Relaxed surfaces of BaV4O9 (P2/c)

Miller indices refer to the conventional cell with roughly a = 7.6 Å, b = 4.9 Å, c = 9.4 Å, beta = 111.4°. A slab's termination, or an adsorbate's site, needn't be the most stable one. Unless it was free, the lattice is the bulk crystal's, which may come from another functional.

A (101) slab with O added as an adsorbate (8 Ba, 73 O and 32 V atoms, net moment 2 μB), relaxed in r2SCAN+U with the first 38 atoms held:
113
Lattice="9.9507 0 0 0 14.161 0 0 0 25.3503" pbc="T T F"
O 3.069 7.524 6.682
O 8.288 7.51 6.68
O 2.912 13.077 6.733
O 5.405 9.153 6.943
O 5.523 11.951 6.94
Ba 0.78 6.392 7.01
O 0.431 9.126 6.973
O 2.972 10.385 6.996
O 0.416 11.914 6.961
O 7.96 10.517 7.061
V 3.697 8.694 7.618
V 8.609 8.759 7.646
O 7.28 0.38 7.671
V 6.205 10.344 7.832
V 1.298 10.351 7.812
V 3.761 12.055 7.756
V 1.328 13.307 7.898
V 6.193 13.325 8.023
O 1.495 0.805 8.142
V 8.834 11.854 8.175
O 2.136 11.991 8.926
O 9.595 13.238 8.948
O 4.654 13.531 8.87
O 1.737 3.575 8.991
O 4.633 10.58 9.046
O 7.097 11.977 8.975
O 6.682 3.344 9.079
O 2.269 9.114 9.067
O 7.229 9.111 9.084
O 9.65 10.5 9.148
Ba 9.042 1.756 9.198
Ba 3.835 1.931 9.168
O 9.484 5.062 9.201
O 4.542 7.798 9.177
O 9.522 7.78 9.159
O 4.478 4.988 9.308
O 6.959 6.313 9.331
O 1.998 6.358 9.296
V 6.233 4.612 9.999
V 1.243 4.704 10.074
V 3.734 6.282 10.16
V 8.651 6.265 10.16
V 6.178 7.884 10.289
V 1.242 7.924 10.363
V 3.704 9.54 10.404
V 8.629 9.45 10.474
O 7.896 7.807 11.232
O 2.931 7.866 11.214
O 5.406 9.134 11.243
O 0.388 6.394 11.308
O 0.4 9.1 11.325
Ba 0.797 12.182 11.343
O 3.059 13.705 11.343
O 2.68 5.089 11.448
O 7.648 5.052 11.409
O 5.319 6.432 11.356
O 8.111 13.707 11.379
O 0.343 3.719 11.507
O 5.35 3.735 11.541
O 3.157 10.637 11.486
O 8.091 10.624 11.451
Ba 5.837 12.092 11.489
O 0.421 1.02 11.608
O 5.36 1.013 11.585
O 2.908 2.316 11.636
O 7.89 2.297 11.644
V 3.623 0.644 12.389
V 8.656 0.645 12.455
V 6.2 2.222 12.505
V 1.193 2.269 12.576
V 3.679 3.872 12.696
V 8.694 3.88 12.7
V 6.224 5.467 12.794
V 1.257 5.514 12.853
O 1.985 3.817 13.527
O 9.451 5.165 13.55
O 6.96 3.812 13.566
O 4.51 5.081 13.649
O 4.513 2.354 13.705
O 9.516 2.366 13.693
Ba 4.037 8.307 13.678
Ba 8.859 8.304 13.704
O 4.594 13.713 13.716
O 2.213 0.993 13.791
O 7.258 1.111 13.812
O 1.743 6.762 13.775
O 9.533 10.962 13.761
O 9.596 13.768 13.836
O 6.702 6.618 13.857
O 2.092 12.214 13.894
O 7.054 12.595 13.861
O 6.551 9.579 14.103
O 4.316 10.835 14.425
V 1.01 11.111 14.705
V 3.916 12.483 14.912
V 8.498 12.293 14.982
V 6.292 13.919 14.992
V 1.16 13.967 15.031
O 1.58 9.615 15.065
V 3.607 1.393 15.217
V 8.666 1.475 15.244
V 6.015 10.54 15.383
O 5.363 1.019 15.816
O 2.924 13.754 15.831
Ba 5.738 3.725 15.863
O 7.794 11.077 15.938
O 0.423 12.278 15.903
O 5.461 12.421 15.936
O 7.934 13.922 15.883
O 0.419 0.983 15.96
O 3.27 2.635 16.183
O 8.056 2.636 16.195
O 5.477 9.505 16.478

A (101) slab with O added as an adsorbate (8 Ba, 73 O and 32 V atoms), relaxed in r2SCAN+U with the first 38 atoms held:
113
Lattice="9.9507 0 0 0 14.161 0 0 0 25.3503" pbc="T T F"
O 3.069 7.524 6.682
O 8.288 7.51 6.68
O 2.912 13.077 6.733
O 5.405 9.153 6.943
O 5.523 11.951 6.94
Ba 0.78 6.392 7.01
O 0.431 9.126 6.973
O 2.972 10.385 6.996
O 0.416 11.914 6.961
O 7.96 10.517 7.061
V 3.697 8.694 7.618
V 8.609 8.759 7.646
O 7.28 0.38 7.671
V 6.205 10.344 7.832
V 1.298 10.351 7.812
V 3.761 12.055 7.756
V 1.328 13.307 7.898
V 6.193 13.325 8.023
O 1.495 0.805 8.142
V 8.834 11.854 8.175
O 2.136 11.991 8.926
O 9.595 13.238 8.948
O 4.654 13.531 8.87
O 1.737 3.575 8.991
O 4.633 10.58 9.046
O 7.097 11.977 8.975
O 6.682 3.344 9.079
O 2.269 9.114 9.067
O 7.229 9.111 9.084
O 9.65 10.5 9.148
Ba 9.042 1.756 9.198
Ba 3.835 1.931 9.168
O 9.484 5.062 9.201
O 4.542 7.798 9.177
O 9.522 7.78 9.159
O 4.478 4.988 9.308
O 6.959 6.313 9.331
O 1.998 6.358 9.296
V 6.233 4.612 9.999
V 1.243 4.703 10.074
V 3.733 6.282 10.159
V 8.651 6.264 10.161
V 6.178 7.883 10.289
V 1.241 7.924 10.364
V 3.705 9.539 10.404
V 8.629 9.449 10.474
O 7.897 7.807 11.233
O 2.93 7.866 11.215
O 5.408 9.133 11.244
O 0.388 6.393 11.308
O 0.4 9.101 11.325
Ba 0.796 12.181 11.344
O 3.057 13.704 11.34
O 2.679 5.088 11.446
O 7.647 5.052 11.408
O 5.318 6.432 11.357
O 8.088 10.622 11.45
O 8.115 13.707 11.378
O 0.342 3.718 11.507
O 5.349 3.731 11.537
O 3.165 10.635 11.492
Ba 5.839 12.102 11.481
O 0.423 1.02 11.607
O 5.359 1.006 11.589
O 2.908 2.312 11.637
O 7.889 2.296 11.642
V 3.621 0.637 12.391
V 8.659 0.647 12.453
V 6.199 2.221 12.502
V 1.192 2.268 12.578
V 3.679 3.87 12.692
V 8.694 3.879 12.701
V 6.224 5.467 12.794
V 1.256 5.513 12.853
O 1.985 3.815 13.527
O 6.959 3.81 13.565
O 4.509 5.079 13.645
O 9.451 5.162 13.55
O 4.511 2.353 13.702
O 9.516 2.366 13.693
Ba 4.031 8.311 13.669
Ba 8.849 8.318 13.712
O 4.588 13.697 13.716
O 2.211 0.99 13.793
O 7.257 1.11 13.808
O 1.745 6.759 13.775
O 9.526 10.981 13.755
O 9.596 13.778 13.841
O 6.705 6.611 13.861
O 2.1 12.204 13.893
O 7.055 12.592 13.861
O 6.54 9.567 14.148
O 4.3 10.816 14.495
V 1.006 11.11 14.699
V 3.914 12.482 14.929
O 1.549 9.601 15.049
V 8.497 12.311 14.986
V 6.293 13.922 14.982
V 1.157 13.972 15.042
V 3.605 1.399 15.216
V 8.657 1.471 15.246
V 6.018 10.541 15.426
O 5.363 1.025 15.802
O 2.921 13.759 15.837
Ba 5.736 3.732 15.86
O 7.807 11.093 15.948
O 0.433 12.28 15.902
O 5.467 12.428 15.944
O 7.935 13.927 15.9
O 0.417 0.987 15.968
O 3.271 2.64 16.183
O 8.049 2.636 16.192
O 5.517 9.527 16.553

A (101) slab (8 Ba, 72 O and 32 V atoms), relaxed in r2SCAN+U with the first 38 atoms held:
112
Lattice="9.9507 0 0 0 14.161 0 0 0 25.3503" pbc="T T F"
O 3.069 7.524 6.682
O 8.288 7.51 6.68
O 2.912 13.077 6.733
O 5.405 9.153 6.943
O 5.523 11.951 6.94
Ba 0.78 6.392 7.01
O 0.431 9.126 6.973
O 2.972 10.385 6.996
O 0.416 11.914 6.961
O 7.96 10.517 7.061
V 3.697 8.694 7.618
V 8.609 8.759 7.646
O 7.28 0.38 7.671
V 6.205 10.344 7.832
V 1.298 10.351 7.812
V 3.761 12.055 7.756
V 1.328 13.307 7.898
V 6.193 13.325 8.023
O 1.495 0.805 8.142
V 8.834 11.854 8.175
O 2.136 11.991 8.926
O 9.595 13.238 8.948
O 4.654 13.531 8.87
O 1.737 3.575 8.991
O 4.633 10.58 9.046
O 7.097 11.977 8.975
O 6.682 3.344 9.079
O 2.269 9.114 9.067
O 7.229 9.111 9.084
O 9.65 10.5 9.148
Ba 9.042 1.756 9.198
Ba 3.835 1.931 9.168
O 9.484 5.062 9.201
O 4.542 7.798 9.177
O 9.522 7.78 9.159
O 4.478 4.988 9.308
O 6.959 6.313 9.331
O 1.998 6.358 9.296
V 6.239 4.608 10
V 1.239 4.699 10.078
V 3.728 6.275 10.158
V 8.653 6.258 10.16
V 6.175 7.876 10.283
V 1.233 7.925 10.36
V 3.699 9.532 10.4
V 8.622 9.463 10.488
O 7.889 7.811 11.234
O 2.926 7.864 11.213
O 0.375 6.404 11.312
O 0.392 9.099 11.325
O 5.409 9.131 11.258
O 7.656 5.043 11.404
O 2.668 5.088 11.447
O 5.313 6.436 11.359
Ba 0.792 12.244 11.354
Ba 5.773 12.153 11.388
O 3.121 13.666 11.39
O 8.043 13.653 11.436
O 0.338 3.733 11.511
O 5.385 3.736 11.541
O 3.135 10.627 11.471
O 8.063 10.604 11.495
O 0.396 0.934 11.595
O 5.371 1.012 11.567
O 2.976 2.316 11.605
O 7.891 2.277 11.634
V 8.69 0.624 12.428
V 3.645 0.672 12.386
V 6.213 2.219 12.491
V 1.214 2.302 12.603
V 3.635 3.834 12.673
V 8.708 3.852 12.706
V 6.206 5.426 12.78
V 1.256 5.522 12.868
O 6.965 3.776 13.568
O 1.988 3.885 13.589
O 4.506 5.068 13.624
O 9.443 5.163 13.555
Ba 4.066 8.299 13.605
O 4.523 2.332 13.723
O 9.445 2.328 13.704
Ba 8.89 8.121 13.664
O 4.67 13.76 13.748
O 2.24 0.99 13.806
O 7.215 1.029 13.82
O 1.687 6.824 13.763
O 2.149 12.194 13.85
O 9.633 13.677 13.823
O 6.71 6.562 13.859
O 9.655 10.797 13.902
O 7.073 12.277 13.939
O 4.523 10.964 14.113
O 6.495 9.305 14.707
V 1.164 11.086 14.757
V 3.927 12.461 14.825
V 6.301 10.939 14.987
V 8.681 12.273 15.049
V 1.177 13.996 15.031
V 6.258 13.974 15.047
V 3.609 1.369 15.216
V 8.611 1.478 15.234
O 1.961 9.726 15.208
Ba 5.695 3.788 15.801
O 2.938 13.733 15.801
O 7.944 13.896 15.85
O 0.392 0.993 15.936
O 5.382 0.995 15.913
O 0.563 12.292 15.926
O 5.431 12.383 15.961
O 7.948 11.171 16.077
O 3.27 2.599 16.194
O 7.98 2.622 16.196

A (101) slab with O2H added as an adsorbate (8 Ba, 1 H, 74 O and 32 V atoms, net moment 1 μB), relaxed in r2SCAN+U with the first 38 atoms held:
115
Lattice="9.9507 0 0 0 14.161 0 0 0 25.3503" pbc="T T F"
O 3.069 7.524 6.682
O 8.288 7.51 6.68
O 2.912 13.077 6.733
O 5.405 9.153 6.943
O 5.523 11.951 6.94
Ba 0.78 6.392 7.01
O 0.431 9.126 6.973
O 2.972 10.385 6.996
O 0.416 11.914 6.961
O 7.96 10.517 7.061
V 3.697 8.694 7.618
V 8.609 8.759 7.646
O 7.28 0.38 7.671
V 6.205 10.344 7.832
V 1.298 10.351 7.812
V 3.761 12.055 7.756
V 1.328 13.307 7.898
V 6.193 13.325 8.023
O 1.495 0.805 8.142
V 8.834 11.854 8.175
O 2.136 11.991 8.926
O 9.595 13.238 8.948
O 4.654 13.531 8.87
O 1.737 3.575 8.991
O 4.633 10.58 9.046
O 7.097 11.977 8.975
O 6.682 3.344 9.079
O 2.269 9.114 9.067
O 7.229 9.111 9.084
O 9.65 10.5 9.148
Ba 9.042 1.756 9.198
Ba 3.835 1.931 9.168
O 9.484 5.062 9.201
O 4.542 7.798 9.177
O 9.522 7.78 9.159
O 4.478 4.988 9.308
O 6.959 6.313 9.331
O 1.998 6.358 9.296
V 6.233 4.612 9.998
V 1.244 4.702 10.071
V 3.735 6.283 10.161
V 8.649 6.265 10.156
V 6.178 7.886 10.292
V 1.241 7.923 10.358
V 3.703 9.534 10.398
V 8.624 9.462 10.478
O 7.897 7.809 11.23
O 2.928 7.863 11.213
O 5.409 9.138 11.246
O 0.383 6.398 11.315
O 0.399 9.103 11.321
O 7.653 5.048 11.405
O 2.681 5.087 11.442
O 5.324 6.433 11.355
Ba 0.815 12.16 11.424
O 3.092 13.695 11.365
O 8.073 13.671 11.408
O 0.347 3.712 11.501
O 5.354 3.741 11.54
O 3.143 10.623 11.481
O 8.077 10.625 11.463
Ba 5.796 12.114 11.47
O 0.42 0.998 11.604
O 5.362 1.033 11.552
O 2.907 2.321 11.619
O 7.895 2.284 11.64
V 3.636 0.674 12.382
V 8.652 0.618 12.456
V 6.206 2.217 12.498
V 1.194 2.25 12.566
V 3.686 3.879 12.695
V 8.698 3.86 12.694
V 1.266 5.492 12.847
V 6.231 5.463 12.79
O 1.989 3.808 13.521
O 9.458 5.146 13.548
O 6.967 3.795 13.56
O 4.514 5.09 13.645
Ba 8.993 8.167 13.642
O 9.511 2.344 13.677
O 4.526 2.369 13.693
Ba 4.001 8.399 13.67
O 4.646 13.805 13.735
O 2.232 1.02 13.776
O 7.239 1.043 13.792
O 1.729 6.752 13.767
O 9.565 13.721 13.818
O 6.746 6.586 13.863
O 9.537 10.883 13.891
O 2.128 12.314 13.914
O 6.977 12.317 14.038
O 4.549 11.028 14.109
O 6.662 9.486 14.243
V 1.123 10.974 14.754
V 3.861 12.513 14.783
O 1.961 9.546 14.951
V 1.197 13.942 15.022
V 6.27 10.842 15.088
V 8.674 12.271 15.06
V 6.248 13.964 15.079
V 3.604 1.423 15.217
V 8.657 1.454 15.237
O 2.943 13.815 15.835
O 0.41 0.978 15.914
O 5.386 1.089 15.863
Ba 5.75 3.772 15.855
O 0.489 12.321 15.891
O 7.931 13.918 15.877
O 5.362 12.535 15.998
O 7.836 11.174 16.089
O 8.041 2.629 16.172
O 3.276 2.68 16.166
O 5.483 9.937 16.474
H 5.121 11.534 17.357
O 5.005 10.581 17.615

A (101) slab with O2H added as an adsorbate (8 Ba, 1 H, 74 O and 32 V atoms, net moment 1 μB), relaxed in r2SCAN+U with the first 38 atoms held:
115
Lattice="9.9507 0 0 0 14.161 0 0 0 25.3503" pbc="T T F"
O 3.069 7.524 6.682
O 8.288 7.51 6.68
O 2.912 13.077 6.733
O 5.405 9.153 6.943
O 5.523 11.951 6.94
Ba 0.78 6.392 7.01
O 0.431 9.126 6.973
O 2.972 10.385 6.996
O 0.416 11.914 6.961
O 7.96 10.517 7.061
V 3.697 8.694 7.618
V 8.609 8.759 7.646
O 7.28 0.38 7.671
V 6.205 10.344 7.832
V 1.298 10.351 7.812
V 3.761 12.055 7.756
V 1.328 13.307 7.898
V 6.193 13.325 8.023
O 1.495 0.805 8.142
V 8.834 11.854 8.175
O 2.136 11.991 8.926
O 9.595 13.238 8.948
O 4.654 13.531 8.87
O 1.737 3.575 8.991
O 4.633 10.58 9.046
O 7.097 11.977 8.975
O 6.682 3.344 9.079
O 2.269 9.114 9.067
O 7.229 9.111 9.084
O 9.65 10.5 9.148
Ba 9.042 1.756 9.198
Ba 3.835 1.931 9.168
O 9.484 5.062 9.201
O 4.542 7.798 9.177
O 9.522 7.78 9.159
O 4.478 4.988 9.308
O 6.959 6.313 9.331
O 1.998 6.358 9.296
V 6.233 4.613 9.997
V 1.244 4.702 10.074
V 3.735 6.283 10.164
V 8.65 6.266 10.158
V 6.178 7.886 10.295
V 1.243 7.922 10.363
V 3.7 9.526 10.394
V 8.623 9.458 10.481
O 7.897 7.808 11.234
O 2.93 7.856 11.215
O 5.402 9.137 11.245
O 0.389 6.394 11.315
O 0.396 9.1 11.324
O 7.654 5.048 11.407
O 2.683 5.081 11.443
O 5.328 6.429 11.355
O 3.096 10.613 11.45
Ba 0.805 12.174 11.356
O 3.099 13.667 11.399
O 8.095 13.666 11.428
O 0.348 3.709 11.503
O 5.353 3.729 11.534
O 8.084 10.625 11.466
Ba 5.775 12.115 11.457
O 0.43 1.006 11.607
O 5.363 1.012 11.573
O 2.912 2.305 11.638
O 7.899 2.281 11.641
V 3.635 0.655 12.413
V 8.669 0.633 12.457
V 6.202 2.217 12.493
V 1.199 2.259 12.579
V 3.69 3.871 12.696
V 8.701 3.871 12.698
V 6.234 5.469 12.794
V 1.274 5.506 12.852
O 1.993 3.808 13.525
O 9.465 5.152 13.549
O 6.969 3.796 13.558
O 4.518 5.084 13.643
O 4.534 2.368 13.703
O 9.517 2.351 13.69
Ba 8.971 8.228 13.68
Ba 4.037 8.471 13.699
O 2.211 0.997 13.801
O 7.255 1.05 13.797
O 1.751 6.757 13.772
O 9.584 10.914 13.844
O 4.516 11.142 13.833
O 9.619 13.746 13.829
O 4.611 13.854 13.807
O 6.746 6.589 13.87
O 2.095 12.215 13.886
O 6.977 12.313 13.991
O 6.618 9.497 14.168
V 1.091 11.072 14.73
V 3.96 12.38 14.84
O 1.704 9.557 14.961
V 8.682 12.398 14.994
V 6.248 14.001 15.05
V 6.399 10.881 15.078
V 1.208 13.953 15.074
V 3.618 1.35 15.213
V 8.659 1.477 15.251
Ba 5.71 3.761 15.833
O 2.934 13.763 15.834
O 5.415 1.078 15.907
O 5.462 12.513 15.943
O 7.93 13.942 15.895
O 0.405 0.968 15.963
O 7.792 10.957 16.04
O 0.555 12.233 15.969
O 4.963 9.947 16.089
O 3.277 2.607 16.165
O 8.044 2.654 16.178
O 3.819 10.777 16.428
H 4.183 11.312 17.158

A (101) slab (8 Ba, 72 O and 32 V atoms), relaxed in r2SCAN+U with the first 38 atoms held:
112
Lattice="9.9507 0 0 0 14.161 0 0 0 25.3503" pbc="T T F"
O 3.069 7.524 6.682
O 8.288 7.51 6.68
O 2.912 13.077 6.733
O 5.405 9.153 6.943
O 5.523 11.951 6.94
Ba 0.78 6.392 7.01
O 0.431 9.126 6.973
O 2.972 10.385 6.996
O 0.416 11.914 6.961
O 7.96 10.517 7.061
V 3.697 8.694 7.618
V 8.609 8.759 7.646
O 7.28 0.38 7.671
V 6.205 10.344 7.832
V 1.298 10.351 7.812
V 3.761 12.055 7.756
V 1.328 13.307 7.898
V 6.193 13.325 8.023
O 1.495 0.805 8.142
V 8.834 11.854 8.175
O 2.136 11.991 8.926
O 9.595 13.238 8.948
O 4.654 13.531 8.87
O 1.737 3.575 8.991
O 4.633 10.58 9.046
O 7.097 11.977 8.975
O 6.682 3.344 9.079
O 2.269 9.114 9.067
O 7.229 9.111 9.084
O 9.65 10.5 9.148
Ba 9.042 1.756 9.198
Ba 3.835 1.931 9.168
O 9.484 5.062 9.201
O 4.542 7.798 9.177
O 9.522 7.78 9.159
O 4.478 4.988 9.308
O 6.959 6.313 9.331
O 1.998 6.358 9.296
V 6.231 4.611 9.998
V 1.242 4.702 10.074
V 3.732 6.28 10.162
V 8.651 6.262 10.162
V 6.18 7.878 10.29
V 1.236 7.922 10.364
V 3.707 9.531 10.399
V 8.624 9.453 10.481
O 7.896 7.805 11.235
O 2.928 7.863 11.21
O 5.411 9.133 11.239
O 0.387 6.39 11.308
O 0.398 9.102 11.323
O 7.648 5.044 11.404
O 2.678 5.084 11.444
O 5.323 6.427 11.358
Ba 5.801 12.149 11.414
Ba 0.81 12.167 11.376
O 3.078 13.675 11.37
O 8.106 13.661 11.413
O 0.34 3.704 11.495
O 5.348 3.718 11.529
O 3.174 10.615 11.508
O 8.07 10.608 11.475
O 0.429 1.003 11.6
O 5.356 0.99 11.578
O 2.908 2.298 11.632
O 7.89 2.271 11.63
V 3.624 0.635 12.409
V 8.667 0.63 12.451
V 6.201 2.202 12.492
V 1.192 2.257 12.572
V 3.678 3.861 12.684
V 8.696 3.866 12.691
V 6.224 5.45 12.792
V 1.257 5.512 12.855
O 1.982 3.807 13.517
O 6.961 3.779 13.55
O 9.453 5.143 13.545
O 4.509 5.065 13.639
Ba 3.991 8.414 13.646
O 4.518 2.347 13.691
O 9.51 2.349 13.678
Ba 8.817 8.331 13.729
O 2.213 1 13.802
O 7.253 1.047 13.786
O 1.739 6.754 13.782
O 9.603 10.949 13.809
O 4.595 13.736 13.76
O 9.616 13.766 13.829
O 6.732 6.552 13.889
O 2.117 12.234 13.906
O 6.924 12.381 13.946
O 6.449 9.437 14.233
O 4.312 10.854 14.567
V 1.088 11.104 14.748
V 6.384 10.935 15.047
V 8.663 12.378 14.991
V 3.931 12.482 14.965
V 6.262 13.956 15.046
O 1.682 9.605 15.082
V 1.186 13.971 15.07
V 3.606 1.409 15.22
V 8.648 1.477 15.242
O 5.389 1.079 15.835
Ba 5.735 3.764 15.837
O 2.925 13.808 15.87
O 7.932 13.955 15.897
O 0.4 0.991 15.961
O 7.837 11.019 16.033
O 0.557 12.273 15.97
O 5.466 12.514 16.03
O 3.278 2.666 16.171
O 8.043 2.661 16.169
